Relaxed surfaces of Ba2GeO4 (Pna21)

Miller indices refer to the conventional cell with roughly a = 15.3 Å, b = 6.0 Å, c = 10.5 Å. A slab's termination, or an adsorbate's site, needn't be the most stable one. Unless it was free, the lattice is the bulk crystal's, which may come from another functional.

A (010) slab (32 Ba, 16 Ge and 64 O atoms), relaxed in r2SCAN with the first 58 atoms held:
112
Lattice="10.4474 0 0 0 15.1849 0 0 0 27.8395" pbc="T T F"
O 8.07 0.485 10.908
O 2.846 14.7 10.915
O 6.366 3.986 11.042
O 7.887 7.819 11.048
O 5.857 11.891 10.977
O 3.709 4.352 12.049
O 5.142 9.437 12.219
O 8.909 13.225 12.159
Ba 2.348 1.899 12.32
Ba 8.778 3.104 12.297
Ba 1.252 5.692 12.28
Ba 5.211 6.894 12.325
O 10.389 8.133 12.316
Ge 5.275 3.57 12.353
Ge 8.794 14.959 12.353
O 10.389 0.541 12.516
Ge 8.794 7.366 12.478
Ba 2.348 9.492 12.512
Ba 8.778 10.697 12.534
Ge 5.275 11.163 12.478
Ba 5.211 14.487 12.506
O 5.142 1.845 12.612
Ba 1.252 13.284 12.552
O 8.909 5.633 12.672
O 3.709 11.945 12.782
O 7.887 0.226 13.783
O 6.366 11.578 13.789
O 5.857 4.299 13.854
O 2.846 7.108 13.917
O 8.07 8.077 13.923
O 0.634 10.886 13.985
O 1.143 3.607 14.051
O 2.664 14.958 14.057
O 8.933 3.24 15.058
O 3.685 9.552 15.167
O 10.366 13.34 15.227
Ba 10.434 0.698 15.333
Ba 6.476 1.901 15.288
Ba 3.554 4.488 15.306
Ba 7.571 5.693 15.328
O 5.165 14.644 15.324
Ge 0.052 4.022 15.362
Ge 3.57 7.818 15.361
Ge 3.57 0.226 15.487
O 5.165 7.052 15.524
Ba 10.434 8.29 15.515
Ge 0.052 11.615 15.486
Ba 3.554 12.081 15.542
Ba 7.571 13.285 15.52
O 10.366 5.748 15.621
Ba 6.476 9.493 15.56
O 3.685 1.96 15.681
O 8.933 10.832 15.79
O 2.664 7.366 16.791
O 1.143 11.199 16.797
O 8.07 0.485 16.925
O 0.634 3.293 16.863
O 2.846 14.7 16.931
O 0.895 3.059 8.167
O 2.764 6.792 8.178
O 0.748 10.57 8.229
O 2.817 14.452 8.189
Ba 0.673 0.437 9.008
Ba 2.924 11.852 9.041
Ba 2.959 4.291 9.108
O 3.883 9.425 9.05
O 10.203 13.211 9.116
Ba 0.66 8.103 9.176
O 8.642 3.286 9.329
Ge 10.305 3.849 9.313
O 10.269 5.627 9.32
Ge 3.749 7.68 9.298
O 3.74 1.806 9.445
Ge 10.313 11.471 9.433
Ge 3.745 0.026 9.454
Ba 6.486 1.877 9.514
O 5.375 7.021 9.547
Ba 7.604 5.71 9.577
O 5.42 14.7 9.59
Ba 7.604 13.292 9.713
Ba 6.417 9.537 9.762
O 8.69 10.848 9.773
O 2.851 7.424 10.833
O 0.634 3.432 10.877
O 0.907 11.216 10.868
O 6.13 3.969 16.972
O 8.074 7.761 17.006
O 5.857 11.753 16.962
Ba 2.38 1.893 18.126
O 3.467 4.336 18.067
Ba 1.193 5.647 18.077
O 0.196 0.485 18.249
O 0.151 8.163 18.292
Ba 2.381 9.475 18.262
Ba 1.262 13.308 18.325
Ge 5.089 3.713 18.407
O 8.964 13.379 18.394
Ge 8.969 15.159 18.386
Ge 8.973 7.505 18.541
O 5.045 9.558 18.52
Ge 5.081 11.336 18.526
O 3.418 11.899 18.51
O 4.979 1.974 18.724
Ba 5.884 7.081 18.663
Ba 8.183 10.894 18.732
Ba 8.148 3.333 18.799
O 9.106 5.76 18.789
Ba 5.896 14.748 18.832
O 5.972 4.615 19.61
O 8.041 0.732 19.65
O 7.988 8.393 19.661
O 6.118 12.126 19.673

A (010) slab (32 Ba, 16 Ge and 64 O atoms), relaxed in r2SCAN with the first 80 atoms held:
112
Lattice="10.4474 0 0 0 15.1849 0 0 0 27.8395" pbc="T T F"
O 0.895 3.059 6.917
O 2.764 6.792 6.928
O 2.817 14.452 6.939
O 0.748 10.57 6.979
Ba 0.673 0.437 7.758
O 3.883 9.425 7.8
Ba 2.924 11.852 7.791
Ba 2.959 4.291 7.858
Ba 0.66 8.103 7.926
O 10.203 13.211 7.866
Ge 3.749 7.68 8.048
O 8.642 3.286 8.079
Ge 10.305 3.849 8.063
O 10.269 5.627 8.07
Ge 3.745 0.026 8.204
O 3.74 1.806 8.195
Ge 10.313 11.471 8.183
Ba 6.486 1.877 8.264
Ba 7.604 5.71 8.327
O 5.375 7.021 8.297
O 5.42 14.7 8.34
Ba 6.417 9.537 8.512
O 8.69 10.848 8.523
Ba 7.604 13.292 8.463
O 0.634 3.432 9.627
O 2.851 7.424 9.583
O 0.907 11.216 9.618
O 8.07 0.485 9.658
O 5.857 11.891 9.727
O 2.846 14.7 9.665
O 6.366 3.986 9.792
O 7.887 7.819 9.798
O 3.709 4.352 10.799
O 8.909 13.225 10.909
Ba 8.778 3.104 11.047
Ba 1.252 5.692 11.03
O 5.142 9.437 10.969
Ba 2.348 1.899 11.07
Ge 5.275 3.57 11.103
Ba 5.211 6.894 11.075
O 10.389 8.133 11.066
Ge 8.794 14.959 11.103
Ge 8.794 7.366 11.228
Ge 5.275 11.163 11.228
O 10.389 0.541 11.266
Ba 2.348 9.492 11.262
Ba 8.778 10.697 11.284
Ba 1.252 13.284 11.302
Ba 5.211 14.487 11.256
O 5.142 1.845 11.362
O 8.909 5.633 11.422
O 3.709 11.945 11.532
O 7.887 0.226 12.533
O 6.366 11.578 12.539
O 5.857 4.299 12.604
O 2.846 7.108 12.667
O 8.07 8.077 12.673
O 0.634 10.886 12.735
O 1.143 3.607 12.801
O 2.664 14.958 12.807
O 8.933 3.24 13.808
O 3.685 9.552 13.917
Ba 6.476 1.901 14.038
O 10.366 13.34 13.977
Ba 10.434 0.698 14.083
Ge 0.052 4.022 14.112
Ba 3.554 4.488 14.056
Ba 7.571 5.693 14.078
Ge 3.57 7.818 14.111
O 5.165 14.644 14.074
Ge 3.57 0.226 14.237
Ge 0.052 11.615 14.236
O 5.165 7.052 14.274
Ba 10.434 8.29 14.265
Ba 6.476 9.493 14.31
Ba 3.554 12.081 14.292
Ba 7.571 13.285 14.27
O 3.685 1.96 14.431
O 10.366 5.748 14.371
O 8.933 10.832 14.54
O 2.571 7.436 15.507
O 0.723 3.379 15.613
O 1.148 11.234 15.555
O 8.073 0.335 15.653
O 6.173 3.959 15.741
O 5.865 11.745 15.712
O 2.794 14.757 15.678
O 8.058 7.748 15.777
O 3.5 4.381 16.809
Ba 1.206 5.683 16.831
Ba 2.383 1.923 16.881
O 0.183 0.525 16.987
Ba 2.364 9.508 17.023
O 0.131 8.208 17.055
Ba 1.275 13.335 17.094
Ge 8.976 15.143 17.149
Ge 5.106 3.73 17.161
Ge 8.97 7.522 17.31
O 5.027 9.568 17.288
Ge 5.087 11.345 17.277
O 3.432 11.93 17.252
O 9.03 13.369 17.253
Ba 5.885 7.109 17.447
O 4.974 1.994 17.486
Ba 8.199 10.908 17.496
Ba 8.153 3.379 17.628
O 9.132 5.783 17.584
Ba 5.89 14.761 17.573
O 8.027 0.762 18.37
O 5.982 4.63 18.376
O 7.975 8.405 18.428
O 6.126 12.141 18.418

A (010) slab with F added as an adsorbate (32 Ba, 1 F, 16 Ge and 64 O atoms, net moment 0.9 μB), relaxed in r2SCAN with the first 80 atoms held:
113
Lattice="10.4474 0 0 0 15.1849 0 0 0 27.8395" pbc="T T F"
O 0.895 3.059 6.917
O 2.764 6.792 6.928
O 2.817 14.452 6.939
O 0.748 10.57 6.979
Ba 0.673 0.437 7.758
O 3.883 9.425 7.8
Ba 2.924 11.852 7.791
Ba 2.959 4.291 7.858
Ba 0.66 8.103 7.926
O 10.203 13.211 7.866
Ge 3.749 7.68 8.048
O 8.642 3.286 8.079
Ge 10.305 3.849 8.063
O 10.269 5.627 8.07
Ge 3.745 0.026 8.204
O 3.74 1.806 8.195
Ge 10.313 11.471 8.183
Ba 6.486 1.877 8.264
Ba 7.604 5.71 8.327
O 5.375 7.021 8.297
O 5.42 14.7 8.34
Ba 6.417 9.537 8.512
O 8.69 10.848 8.523
Ba 7.604 13.292 8.463
O 0.634 3.432 9.627
O 2.851 7.424 9.583
O 0.907 11.216 9.618
O 8.07 0.485 9.658
O 5.857 11.891 9.727
O 2.846 14.7 9.665
O 6.366 3.986 9.792
O 7.887 7.819 9.798
O 3.709 4.352 10.799
O 8.909 13.225 10.909
Ba 8.778 3.104 11.047
Ba 1.252 5.692 11.03
O 5.142 9.437 10.969
Ba 2.348 1.899 11.07
Ge 5.275 3.57 11.103
Ba 5.211 6.894 11.075
O 10.389 8.133 11.066
Ge 8.794 14.959 11.103
Ge 8.794 7.366 11.228
Ge 5.275 11.163 11.228
O 10.389 0.541 11.266
Ba 2.348 9.492 11.262
Ba 8.778 10.697 11.284
Ba 1.252 13.284 11.302
Ba 5.211 14.487 11.256
O 5.142 1.845 11.362
O 8.909 5.633 11.422
O 3.709 11.945 11.532
O 7.887 0.226 12.533
O 6.366 11.578 12.539
O 5.857 4.299 12.604
O 2.846 7.108 12.667
O 8.07 8.077 12.673
O 0.634 10.886 12.735
O 1.143 3.607 12.801
O 2.664 14.958 12.807
O 8.933 3.24 13.808
O 3.685 9.552 13.917
Ba 6.476 1.901 14.038
O 10.366 13.34 13.977
Ba 10.434 0.698 14.083
Ge 0.052 4.022 14.112
Ba 3.554 4.488 14.056
Ba 7.571 5.693 14.078
Ge 3.57 7.818 14.111
O 5.165 14.644 14.074
Ge 3.57 0.226 14.237
Ge 0.052 11.615 14.236
O 5.165 7.052 14.274
Ba 10.434 8.29 14.265
Ba 6.476 9.493 14.31
Ba 3.554 12.081 14.292
Ba 7.571 13.285 14.27
O 3.685 1.96 14.431
O 10.366 5.748 14.371
O 8.933 10.832 14.54
O 2.599 7.441 15.538
O 1.191 11.23 15.505
O 8.087 0.471 15.601
O 0.717 3.374 15.615
O 6.153 3.966 15.738
O 5.894 11.727 15.709
O 2.793 14.764 15.682
O 7.915 7.664 15.809
O 3.511 4.376 16.828
Ba 1.224 5.685 16.825
Ba 2.346 1.878 16.882
O 0.137 0.516 17.043
O 0.011 8.12 16.99
O 8.871 13.382 17.054
Ge 8.923 15.143 17.095
Ge 5.094 3.664 17.151
Ba 2.183 9.618 17.23
O 3.507 11.971 17.233
Ba 1.228 13.253 17.197
Ba 5.643 7.043 17.26
Ge 8.892 7.376 17.282
O 4.954 9.513 17.272
Ge 5.114 11.27 17.252
O 4.961 1.937 17.452
Ba 8.187 3.251 17.527
O 9.13 5.661 17.546
Ba 5.827 14.643 17.49
Ba 8.458 10.889 17.603
O 7.934 0.695 18.33
O 6.008 4.565 18.343
O 7.841 8.231 18.391
O 6.188 12.045 18.398
F 0.416 11.124 18.467

A (001) slab (16 Ba, 8 Ge and 32 O atoms), relaxed in r2SCAN with the first 28 atoms held:
56
Lattice="6.0166 0 0 0 15.1849 0 0 0 25.1519" pbc="T T F"
O 1.308 1.845 9.436
O 1.701 9.437 9.436
Ba 1.595 6.894 9.504
O 4.412 7.052 9.459
Ba 1.414 14.487 9.504
O 4.613 14.644 9.459
Ge 1.566 3.57 9.569
Ge 1.442 11.163 9.569
O 0.065 4.299 10.151
O 2.943 11.891 10.151
O 2.877 3.986 10.66
O 0.131 11.578 10.66
Ba 4.649 1.901 10.77
Ba 4.376 9.493 10.77
Ba 4.608 5.693 11.865
Ba 4.417 13.285 11.865
O 0.137 0.226 12.181
O 2.871 7.819 12.181
O 3.011 0.485 12.363
O 6.014 8.077 12.363
Ba 1.622 3.104 13.071
Ge 1.442 7.366 13.088
Ba 1.386 10.697 13.071
Ge 1.567 14.959 13.088
O 4.879 3.24 13.227
O 1.247 5.633 13.203
O 4.146 10.832 13.227
O 1.761 13.225 13.203
Ba 1.713 1.719 6.813
Ba 1.293 9.312 6.812
O 5.917 7.184 7.176
O 2.941 7.417 7.155
O 3.106 14.778 7.177
O 0.066 15.007 7.154
Ge 4.561 0.297 7.852
O 4.356 2.056 7.884
Ge 4.464 7.889 7.852
O 4.671 9.648 7.884
O 1.884 4.218 7.962
Ba 4.563 4.685 7.966
O 1.125 11.81 7.962
Ba 4.463 12.278 7.966
Ba 4.613 0.886 14.641
Ba 4.412 8.479 14.641
O 1.364 0.409 14.717
O 4.358 5.852 14.702
O 1.644 8.002 14.717
O 4.661 13.445 14.705
Ge 4.647 4.104 14.802
Ge 4.377 11.696 14.803
O 3.135 3.381 15.322
O 5.891 10.977 15.321
O 0.065 3.67 15.668
O 2.944 11.257 15.668
Ba 1.733 5.504 15.842
Ba 1.279 13.097 15.842

A (001) slab (16 Ba, 8 Ge and 32 O atoms), relaxed in r2SCAN with the first 14 atoms held:
56
Lattice="6.0166 0 0 0 15.1849 0 0 0 25.1519" pbc="T T F"
Ba 1.713 1.719 6.811
Ba 1.293 9.312 6.811
O 5.917 7.184 7.174
O 2.941 7.417 7.154
O 3.106 14.778 7.176
O 0.066 15.007 7.153
Ge 4.561 0.297 7.851
O 4.356 2.056 7.882
Ge 4.464 7.889 7.851
O 4.671 9.648 7.883
O 1.884 4.218 7.961
Ba 4.563 4.685 7.965
O 1.125 11.81 7.961
Ba 4.463 12.278 7.964
Ba 1.549 6.808 9.449
Ba 1.459 14.4 9.449
O 1.419 1.798 9.483
O 4.411 7.135 9.49
O 1.59 9.39 9.482
O 4.613 14.728 9.491
Ge 1.581 3.547 9.561
Ge 1.427 11.139 9.561
O 0.07 4.278 10.129
O 2.937 11.871 10.129
O 2.931 4.085 10.544
O 0.077 11.677 10.543
Ba 4.607 1.943 10.804
Ba 4.416 9.535 10.804
Ba 4.566 5.76 11.902
Ba 4.459 13.352 11.902
O 0.102 0.387 12.396
O 2.905 7.978 12.396
O 2.975 0.476 12.517
O 0.032 8.07 12.518
O 4.729 3.398 13.098
O 1.41 5.575 13.146
O 4.294 10.991 13.098
O 1.594 13.167 13.145
Ba 1.584 3.014 13.152
Ge 1.483 7.326 13.219
Ba 1.422 10.606 13.152
Ge 1.523 14.918 13.219
Ba 4.599 0.86 14.728
Ba 4.422 8.453 14.727
Ge 4.628 4.076 14.76
O 4.43 5.829 14.846
Ge 4.396 11.668 14.759
O 4.59 13.422 14.846
O 1.393 0.235 14.902
O 1.614 7.828 14.902
O 3.161 3.318 15.357
O 5.863 10.912 15.357
O 0.082 3.488 15.487
O 2.925 11.079 15.487
Ba 1.7 5.393 15.887
Ba 1.309 12.986 15.886

A (001) slab (16 Ba, 8 Ge and 32 O atoms), relaxed in r2SCAN with the first 18 atoms held:
56
Lattice="6.0166 0 0 0 15.1849 0 0 0 25.1519" pbc="T T F"
Ba 1.733 5.504 6.811
Ba 1.279 13.097 6.811
O 0.065 3.67 6.985
O 2.944 11.257 6.985
O 3.135 3.381 7.331
O 5.891 10.977 7.332
O 1.364 0.409 7.936
Ge 4.647 4.104 7.851
O 1.644 8.002 7.936
Ge 4.377 11.696 7.851
O 4.661 13.445 7.948
Ba 4.613 0.886 8.012
O 4.358 5.852 7.951
Ba 4.412 8.479 8.013
O 4.879 3.24 9.427
O 4.146 10.832 9.427
O 1.247 5.633 9.45
O 1.761 13.225 9.45
Ba 1.577 3.032 9.464
Ba 1.431 10.624 9.465
Ge 1.451 7.364 9.553
Ge 1.557 14.957 9.553
O 3.014 0.518 10.229
O 6.01 8.11 10.228
O 0.132 0.266 10.451
O 2.876 7.859 10.451
Ba 4.604 5.729 10.786
Ba 4.42 13.321 10.785
Ba 4.618 1.948 11.887
Ba 4.407 9.541 11.887
O 2.936 4.151 12.29
O 0.071 11.744 12.29
O 0.077 4.27 12.533
O 2.931 11.863 12.533
O 1.432 1.767 13.14
Ba 1.542 6.795 13.131
O 4.506 7.178 13.089
O 1.576 9.359 13.14
Ba 1.465 14.387 13.131
O 4.518 14.771 13.089
Ge 1.543 3.518 13.182
Ge 1.465 11.111 13.182
Ba 4.465 4.651 14.708
Ba 4.559 12.243 14.708
Ge 4.522 0.268 14.751
O 4.467 2.031 14.85
Ge 4.503 7.861 14.751
O 4.558 9.624 14.85
O 1.718 4.037 14.856
O 1.29 11.63 14.855
O 3.012 7.211 15.395
O 5.96 7.163 15.423
O 3.064 14.756 15.423
O 6.012 14.803 15.395
Ba 1.576 1.593 15.857
Ba 1.431 9.186 15.857

A (001) slab with H2O added as an adsorbate (16 Ba, 8 Ge, 2 H and 33 O atoms), relaxed in r2SCAN with the first 14 atoms held:
59
Lattice="6.0166 0 0 0 15.1849 0 0 0 25.1519" pbc="T T F"
Ba 1.713 1.719 6.811
Ba 1.293 9.312 6.811
O 5.917 7.184 7.174
O 2.941 7.417 7.154
O 3.106 14.778 7.176
O 0.066 15.007 7.153
Ge 4.561 0.297 7.851
O 4.356 2.056 7.882
Ge 4.464 7.889 7.851
O 4.671 9.648 7.883
O 1.884 4.218 7.961
Ba 4.563 4.685 7.965
O 1.125 11.81 7.961
Ba 4.463 12.278 7.964
Ba 1.543 6.81 9.447
O 1.407 1.798 9.475
O 4.412 7.129 9.488
O 1.576 9.387 9.48
Ba 1.446 14.401 9.452
O 4.611 14.726 9.489
Ge 1.586 3.545 9.561
Ge 1.437 11.138 9.56
O 0.082 4.283 10.14
O 2.954 11.853 10.126
O 2.939 4.066 10.549
O 0.1 11.691 10.552
Ba 4.642 1.933 10.805
Ba 4.451 9.532 10.798
Ba 4.563 5.756 11.901
Ba 4.465 13.339 11.896
O 0.176 0.307 12.281
O 2.941 7.985 12.4
O 3.028 0.501 12.546
O 0.063 8.039 12.481
Ba 1.647 3.031 13.143
O 4.688 3.396 13.122
O 4.353 10.955 13.097
O 1.48 5.573 13.158
Ge 1.514 7.327 13.207
Ba 1.469 10.603 13.162
O 1.723 13.158 13.176
Ge 1.572 14.901 13.173
Ba 4.486 8.457 14.72
Ge 4.449 11.659 14.748
O 1.32 0.254 14.842
Ba 4.695 0.833 14.752
Ge 4.653 4.082 14.781
O 4.682 13.405 14.793
O 4.48 5.838 14.862
O 1.607 7.853 14.885
O 3.179 3.369 15.432
O 5.909 10.898 15.364
O 0.128 3.487 15.461
O 2.972 11.092 15.479
Ba 1.69 5.441 15.899
Ba 1.35 12.973 15.924
H 2.15 0.802 16.141
H 2.886 2.013 16.67
O 2.791 1.053 16.86

A (001) slab with H2O added as an adsorbate (16 Ba, 8 Ge, 2 H and 33 O atoms), relaxed in r2SCAN with the first 18 atoms held:
59
Lattice="6.0166 0 0 0 15.1849 0 0 0 25.1519" pbc="T T F"
Ba 1.733 5.504 6.811
Ba 1.279 13.097 6.811
O 0.065 3.67 6.985
O 2.944 11.257 6.985
O 3.135 3.381 7.331
O 5.891 10.977 7.332
O 1.364 0.409 7.936
Ge 4.647 4.104 7.851
O 1.644 8.002 7.936
Ge 4.377 11.696 7.851
O 4.661 13.445 7.948
Ba 4.613 0.886 8.012
O 4.358 5.852 7.951
Ba 4.412 8.479 8.013
O 4.879 3.24 9.427
O 4.146 10.832 9.427
O 1.247 5.633 9.45
O 1.761 13.225 9.45
Ba 1.59 3.032 9.466
Ba 1.429 10.629 9.465
Ge 1.444 7.364 9.553
Ge 1.552 14.957 9.555
O 3.008 0.527 10.218
O 6.002 8.113 10.22
O 0.124 0.251 10.459
O 2.858 7.851 10.48
Ba 4.597 5.721 10.783
Ba 4.393 13.325 10.785
Ba 4.625 1.94 11.887
Ba 4.399 9.544 11.89
O 2.897 4.113 12.199
O 0.034 11.754 12.322
O 0.056 4.301 12.54
O 2.905 11.849 12.501
O 1.358 1.775 13.132
Ge 1.521 3.515 13.128
Ba 1.501 6.829 13.103
O 4.677 7.207 13.111
O 4.315 14.762 13.097
O 1.539 9.368 13.15
Ge 1.448 11.121 13.182
Ba 1.447 14.403 13.164
Ba 4.382 4.627 14.731
Ba 4.565 12.247 14.701
Ge 4.368 0.284 14.75
O 4.605 2.031 14.795
O 1.788 4.041 14.795
Ge 4.562 7.877 14.77
O 4.403 9.634 14.863
O 1.307 11.651 14.855
O 3.082 7.138 15.351
O 5.808 14.699 15.398
O 2.853 14.95 15.44
O 0.029 7.316 15.518
Ba 1.209 1.638 15.901
Ba 1.658 9.241 15.876
H 0.96 4.649 16.061
H 0.211 5.855 16.611
O 0.3 4.887 16.772

A (001) slab with H2O added as an adsorbate (16 Ba, 8 Ge, 2 H and 33 O atoms), relaxed in r2SCAN with the first 18 atoms held:
59
Lattice="6.0166 0 0 0 15.1849 0 0 0 25.1519" pbc="T T F"
Ba 1.733 5.504 6.811
Ba 1.279 13.097 6.811
O 0.065 3.67 6.985
O 2.944 11.257 6.985
O 3.135 3.381 7.331
O 5.891 10.977 7.332
O 1.364 0.409 7.936
Ge 4.647 4.104 7.851
O 1.644 8.002 7.936
Ge 4.377 11.696 7.851
O 4.661 13.445 7.948
Ba 4.613 0.886 8.012
O 4.358 5.852 7.951
Ba 4.412 8.479 8.013
O 4.879 3.24 9.427
O 4.146 10.832 9.427
O 1.247 5.633 9.45
O 1.761 13.225 9.45
Ba 1.58 3.038 9.465
Ba 1.418 10.626 9.47
Ge 1.456 7.364 9.555
Ge 1.565 14.956 9.553
O 3.024 0.521 10.219
O 0 8.119 10.217
O 0.151 0.258 10.48
O 2.884 7.844 10.459
Ba 4.631 5.733 10.786
Ba 4.429 13.313 10.783
Ba 4.63 1.953 11.889
Ba 4.399 9.533 11.887
O 0.111 11.702 12.198
O 2.974 4.158 12.319
O 0.104 4.258 12.503
O 2.951 11.893 12.541
O 4.71 7.172 13.098
O 1.649 9.366 13.13
Ge 1.486 11.106 13.129
Ba 1.51 14.42 13.109
O 4.349 14.801 13.112
O 1.466 1.775 13.15
Ge 1.561 3.528 13.181
Ba 1.558 6.812 13.165
Ba 4.458 4.655 14.703
Ba 4.64 12.223 14.736
Ge 4.468 0.286 14.771
Ge 4.655 7.878 14.751
O 4.415 9.624 14.797
O 1.217 11.633 14.796
O 4.63 2.043 14.867
O 1.708 4.057 14.855
O 3.216 7.107 15.398
O 0.152 7.359 15.442
O 5.947 14.728 15.351
O 2.984 14.911 15.519
Ba 1.351 1.649 15.879
Ba 1.8 9.228 15.905
H 2.043 12.242 16.068
H 2.788 13.443 16.621
O 2.704 12.475 16.777

A (001) slab with H2O added as an adsorbate (16 Ba, 8 Ge, 2 H and 33 O atoms), relaxed in r2SCAN with the first 14 atoms held:
59
Lattice="6.0166 0 0 0 15.1849 0 0 0 25.1519" pbc="T T F"
Ba 1.713 1.719 6.811
Ba 1.293 9.312 6.811
O 5.917 7.184 7.174
O 2.941 7.417 7.154
O 3.106 14.778 7.176
O 0.066 15.007 7.153
Ge 4.561 0.297 7.851
O 4.356 2.056 7.882
Ge 4.464 7.889 7.851
O 4.671 9.648 7.883
O 1.884 4.218 7.961
Ba 4.563 4.685 7.965
O 1.125 11.81 7.961
Ba 4.463 12.278 7.964
Ba 1.545 6.811 9.446
O 1.406 1.799 9.474
O 4.41 7.129 9.488
O 1.576 9.387 9.48
Ba 1.449 14.402 9.453
O 4.61 14.727 9.489
Ge 1.587 3.545 9.56
Ge 1.439 11.139 9.559
O 0.085 4.284 10.142
O 2.957 11.853 10.127
O 2.943 4.064 10.546
O 0.106 11.692 10.555
Ba 4.648 1.932 10.805
Ba 4.46 9.532 10.798
Ba 4.563 5.754 11.9
Ba 4.471 13.339 11.899
O 0.19 0.306 12.278
O 2.951 7.991 12.407
O 0.073 8.028 12.474
O 3.039 0.498 12.554
Ba 1.657 3.025 13.143
O 4.694 3.396 13.121
O 4.374 10.954 13.098
O 1.505 5.569 13.158
Ge 1.524 7.323 13.208
Ba 1.482 10.599 13.159
O 1.734 13.156 13.181
Ge 1.581 14.899 13.178
Ba 4.502 8.452 14.72
Ge 4.472 11.657 14.749
O 1.321 0.25 14.845
Ba 4.71 0.828 14.759
Ge 4.662 4.08 14.78
O 4.69 13.404 14.796
O 4.509 5.837 14.864
O 1.601 7.849 14.886
O 3.187 3.375 15.436
O 5.936 10.905 15.364
O 0.133 3.474 15.46
O 2.998 11.079 15.48
Ba 1.686 5.437 15.899
Ba 1.382 12.968 15.922
H 2.158 0.797 16.138
H 2.901 2.008 16.666
O 2.803 1.049 16.854

A (001) slab with NH3 added as an adsorbate (16 Ba, 8 Ge, 3 H, 1 N and 32 O atoms), relaxed in r2SCAN with the first 18 atoms held:
60
Lattice="6.0166 0 0 0 15.1849 0 0 0 25.1519" pbc="T T F"
Ba 1.733 5.504 6.811
Ba 1.279 13.097 6.811
O 0.065 3.67 6.985
O 2.944 11.257 6.985
O 3.135 3.381 7.331
O 5.891 10.977 7.332
O 1.364 0.409 7.936
Ge 4.647 4.104 7.851
O 1.644 8.002 7.936
Ge 4.377 11.696 7.851
O 4.661 13.445 7.948
Ba 4.613 0.886 8.012
O 4.358 5.852 7.951
Ba 4.412 8.479 8.013
O 4.879 3.24 9.427
O 4.146 10.832 9.427
O 1.247 5.633 9.45
O 1.761 13.225 9.45
Ba 1.582 3.033 9.469
Ba 1.429 10.624 9.464
Ge 1.448 7.365 9.553
Ge 1.555 14.957 9.555
O 3.013 0.522 10.223
O 6.007 8.116 10.218
O 0.128 0.258 10.458
O 2.87 7.858 10.459
Ba 4.606 5.73 10.78
Ba 4.407 13.326 10.786
Ba 4.629 1.949 11.889
Ba 4.392 9.541 11.883
O 2.949 4.155 12.287
O 0.043 11.755 12.323
O 0.082 4.282 12.513
O 2.909 11.871 12.516
O 1.427 1.78 13.112
Ba 1.525 6.802 13.136
O 4.62 7.193 13.089
O 1.565 9.369 13.133
O 4.401 14.784 13.111
Ge 1.543 3.528 13.166
Ge 1.455 11.119 13.186
Ba 1.464 14.412 13.165
Ba 4.438 4.657 14.696
Ba 4.565 12.234 14.688
Ge 4.431 0.282 14.772
O 1.72 4.068 14.833
Ge 4.574 7.873 14.751
O 4.612 2.036 14.863
O 4.418 9.631 14.851
O 1.305 11.633 14.864
O 3.117 7.13 15.383
O 0.05 7.279 15.435
O 5.87 14.689 15.421
O 2.932 14.889 15.455
Ba 1.369 1.673 15.901
Ba 1.642 9.199 15.86
H 0.122 14.746 17.301
N 0.456 15.164 18.185
H 1.166 14.545 18.555
H 5.701 15.158 18.84

A (001) slab with NH3 added as an adsorbate (16 Ba, 8 Ge, 3 H, 1 N and 32 O atoms), relaxed in r2SCAN with the first 14 atoms held:
60
Lattice="6.0166 0 0 0 15.1849 0 0 0 25.1519" pbc="T T F"
Ba 1.713 1.719 6.811
Ba 1.293 9.312 6.811
O 5.917 7.184 7.174
O 2.941 7.417 7.154
O 3.106 14.778 7.176
O 0.066 15.007 7.153
Ge 4.561 0.297 7.851
O 4.356 2.056 7.882
Ge 4.464 7.889 7.851
O 4.671 9.648 7.883
O 1.884 4.218 7.961
Ba 4.563 4.685 7.965
O 1.125 11.81 7.961
Ba 4.463 12.278 7.964
Ba 1.46 14.401 9.448
O 1.418 1.796 9.478
Ba 1.551 6.811 9.455
O 4.411 7.132 9.489
O 1.595 9.392 9.48
O 4.614 14.727 9.491
Ge 1.581 3.546 9.561
Ge 1.428 11.14 9.561
O 0.07 4.274 10.131
O 2.936 11.876 10.128
O 2.93 4.081 10.547
O 0.078 11.676 10.546
Ba 4.609 1.943 10.8
Ba 4.411 9.532 10.796
Ba 4.568 5.751 11.902
Ba 4.458 13.344 11.894
O 0.101 0.378 12.388
O 2.904 7.958 12.362
O 2.974 0.47 12.512
O 0.026 8.066 12.494
O 4.708 3.388 13.118
O 1.39 5.576 13.144
O 4.288 10.981 13.098
Ba 1.59 3.024 13.178
Ge 1.479 7.327 13.196
Ba 1.415 10.598 13.158
O 1.593 13.165 13.156
Ge 1.523 14.916 13.216
Ba 4.598 0.846 14.7
Ba 4.425 8.451 14.71
Ge 4.616 4.068 14.779
Ge 4.387 11.666 14.756
O 4.598 13.419 14.838
O 1.392 0.246 14.897
O 4.425 5.822 14.855
O 1.615 7.877 14.864
O 3.159 3.305 15.397
O 5.851 10.906 15.359
O 0.07 3.467 15.503
O 2.914 11.09 15.485
Ba 1.684 5.455 15.919
Ba 1.291 12.985 15.884
H 2.447 2.987 17.437
H 0.842 3.051 17.428
N 1.656 3.342 17.975
H 1.638 2.877 18.873
